Relaxed surfaces of TcSeTe (F-43m)

Miller indices refer to the conventional cell with roughly a = 10.2 Å. A slab's termination, or an adsorbate's site, needn't be the most stable one. Unless it was free, the lattice is the bulk crystal's, which may come from another functional.

A (100) slab (8 Se, 8 Tc and 8 Te atoms), relaxed in r2SCAN+rVV10:
24
Lattice="7.2322 0 0 0 7.2322 0 0 0 22.2829" pbc="T T F"
Te 3.616 1.513 7.004
Te 3.616 5.719 7.004
Se 0 1.889 7.183
Se 0 5.343 7.183
Tc 1.431 0 7.685
Tc 5.801 0 7.685
Tc 0 1.437 9.618
Tc 0 5.795 9.618
Te 1.74 3.616 9.89
Te 5.492 3.616 9.89
Se 1.92 0 9.998
Se 5.312 0 9.998
Se 3.616 1.696 12.285
Se 3.616 5.537 12.285
Te 0 1.876 12.393
Te 0 5.356 12.393
Tc 2.179 3.616 12.665
Tc 5.053 3.616 12.665
Tc 3.616 2.185 14.598
Tc 3.616 5.047 14.598
Se 1.727 3.616 15.1
Se 5.505 3.616 15.1
Te 2.103 0 15.279
Te 5.129 0 15.279

A (111) slab (8 Se, 8 Tc and 8 Te atoms), relaxed in r2SCAN+rVV10 with the first 9 atoms held:
24
Lattice="7.2322 0 0 -3.6161 6.2633 0 0 0 24.4594" pbc="T T F"
Te 0 0 10.231
Se 3.616 0.14 10.371
Se 1.93 3.061 10.371
Se 5.303 3.061 10.371
Tc 0 4.176 11.334
Se 3.616 2.088 13.125
Te 0 2.173 13.304
Te -1.734 5.177 13.304
Te 1.734 5.177 13.304
Se 0 4.176 7.178
Te 1.73 0.999 7.403
Te 5.502 0.999 7.403
Te 3.616 4.265 7.403
Tc 0 2.538 8.991
Tc -1.418 4.994 8.991
Tc 1.418 4.994 8.991
Tc 3.616 0.436 14.912
Tc 2.185 2.914 14.912
Tc 5.047 2.914 14.912
Te 0 4.176 16.199
Se 1.681 0.971 16.34
Se 5.551 0.971 16.34
Se 3.616 4.322 16.34
Tc 3.616 2.088 17.09

A (311) slab (16 Se, 16 Tc and 16 Te atoms), relaxed in r2SCAN+rVV10 with the first 19 atoms held:
48
Lattice="7.2322 0 0 -3.6161 11.9933 0 0 0 27.2726" pbc="T T F"
Tc -1.43 9.153 11.446
Tc 1.43 9.153 11.446
Te 3.616 10.858 11.896
Se 0 11.05 11.949
Te 1.734 4.884 12.023
Te 5.498 4.884 12.023
Tc 0 6.998 12.666
Se 3.616 2.107 13.388
Te 0 2.27 13.501
Se -1.93 8.141 13.595
Se 1.93 8.141 13.595
Tc 0 9.584 13.885
Tc 2.186 3.702 14.53
Tc 5.046 3.702 14.53
Te 0 5.407 14.98
Se 3.616 5.598 15.033
Te -1.734 11.426 15.107
Te 1.734 11.426 15.107
Tc 3.616 1.547 15.75
Se -0.002 0.983 7.197
Te 3.614 1.2 7.399
Te 3.615 4.105 8.243
Tc 1.426 2.48 8.458
Tc 5.803 2.481 8.458
Se -0.001 4.426 8.75
Te -1.792 10.315 8.945
Te 1.788 10.316 8.944
Tc -0.002 0.373 9.609
Te 3.616 7.948 10.181
Se 0 7.55 10.29
Se 1.912 1.555 10.574
Se 5.318 1.555 10.574
Tc -0.001 3.016 10.804
Se 3.616 8.695 16.389
Te 0 8.815 16.57
Se 1.701 2.71 16.729
Se 5.53 2.711 16.729
Tc 3.615 4.162 16.902
Tc -2.184 10.247 17.605
Tc 2.184 10.247 17.605
Te 0 11.963 18.119
Se 0 0.149 18.26
Te 2.047 5.848 18.338
Te 5.183 5.848 18.34
Tc 3.615 8.03 18.655
Se -1.697 9.071 19.75
Se 1.697 9.072 19.751
Tc 3.616 10.439 19.9

A (311) slab (16 Se, 16 Tc and 16 Te atoms), relaxed in r2SCAN+rVV10 with the first 19 atoms held:
48
Lattice="7.2322 0 0 -3.6161 11.9933 0 0 0 27.2726" pbc="T T F"
Tc -1.43 9.153 11.446
Tc 1.43 9.153 11.446
Te 3.616 10.858 11.896
Se 0 11.05 11.949
Te 1.734 4.884 12.023
Te 5.498 4.884 12.023
Tc 0 6.998 12.666
Se 3.616 2.107 13.388
Te 0 2.27 13.501
Se -1.93 8.141 13.595
Se 1.93 8.141 13.595
Tc 0 9.584 13.885
Tc 2.186 3.702 14.53
Tc 5.046 3.702 14.53
Te 0 5.407 14.98
Se 3.616 5.598 15.033
Te -1.734 11.426 15.107
Te 1.734 11.426 15.107
Tc 3.616 1.547 15.75
Se 0.044 0.971 7.199
Te 3.7 1.13 7.466
Te 3.649 4.083 8.2
Tc 5.86 2.494 8.447
Tc 1.484 2.439 8.479
Se 0.085 4.418 8.743
Te 1.572 10.502 8.891
Te -2.093 10.121 8.961
Tc -0.033 0.363 9.609
Te 3.615 7.929 10.203
Se 0.004 7.553 10.288
Se 1.908 1.503 10.6
Se 5.326 1.594 10.568
Tc 0.024 3.014 10.804
Se 3.618 8.698 16.387
Te 0.001 8.814 16.57
Se 1.701 2.711 16.729
Se 5.531 2.711 16.728
Tc 3.616 4.162 16.902
Tc -2.182 10.248 17.604
Tc 2.185 10.249 17.603
Te 0.001 11.965 18.121
Se 0.001 0.149 18.261
Te 2.051 5.845 18.344
Te 5.182 5.844 18.345
Tc 3.617 8.03 18.652
Se 1.697 9.069 19.749
Se -1.696 9.069 19.751
Tc 3.616 10.439 19.902

A (211) slab (20 Se, 20 Tc and 20 Te atoms), relaxed in r2SCAN+rVV10 with the first 27 atoms held:
60
Lattice="7.2322 0 0 0 17.7152 0 0 0 26.6701" pbc="T T F"
Tc 0 3.536 11.099
Se 0 8.07 11.396
Te 3.616 8.21 11.536
Tc 3.616 13.012 11.536
Te 0 16.947 11.45
Se 3.616 17.126 11.536
Te 1.734 5.137 12.623
Te 5.498 5.137 12.623
Se 1.686 13.975 12.65
Se 5.546 13.975 12.65
Tc 1.43 9.441 12.798
Tc 5.803 9.441 12.798
Tc 3.616 15.346 13.187
Se 3.616 2.165 13.483
Te 3.616 11.042 13.538
Te 0 2.305 13.624
Tc 0 7.107 13.624
Se 0 11.221 13.624
Se 1.93 8.07 14.738
Se 5.303 8.07 14.738
Te 1.882 16.947 14.71
Te 5.35 16.947 14.71
Tc 2.186 3.536 14.886
Tc 5.046 3.536 14.886
Tc 0 9.441 15.275
Te 0 5.137 15.626
Se 0 13.975 15.571
Se 0 2.119 7.216
Te 3.616 2.21 7.485
Te 1.557 16.81 8.443
Te 5.675 16.81 8.443
Tc 1.427 3.388 8.702
Tc 5.805 3.388 8.702
Te 3.616 5.007 8.713
Se 0 5.265 9.317
Se 3.616 13.95 9.268
Tc 0 1.143 9.499
Te 0 13.764 9.65
Te 1.973 11.044 10.519
Te 5.259 11.044 10.519
Se 1.916 2.125 10.633
Se 5.316 2.125 10.633
Tc 2.191 15.307 10.705
Tc 5.041 15.307 10.705
Tc 3.616 1.197 15.715
Te 3.616 14.113 15.7
Se 3.616 5.339 15.767
Se 1.681 2.176 16.877
Se 5.552 2.176 16.877
Te 1.56 10.84 16.987
Te 5.673 10.84 16.987
Tc 1.43 15.342 16.985
Tc 5.802 15.342 16.985
Tc 3.616 3.481 17.214
Tc 0 12.948 17.678
Te 3.616 16.952 17.779
Se 0 17.097 17.955
Se 1.924 13.822 18.903
Se 5.309 13.822 18.903
Tc 0 15.142 19.289
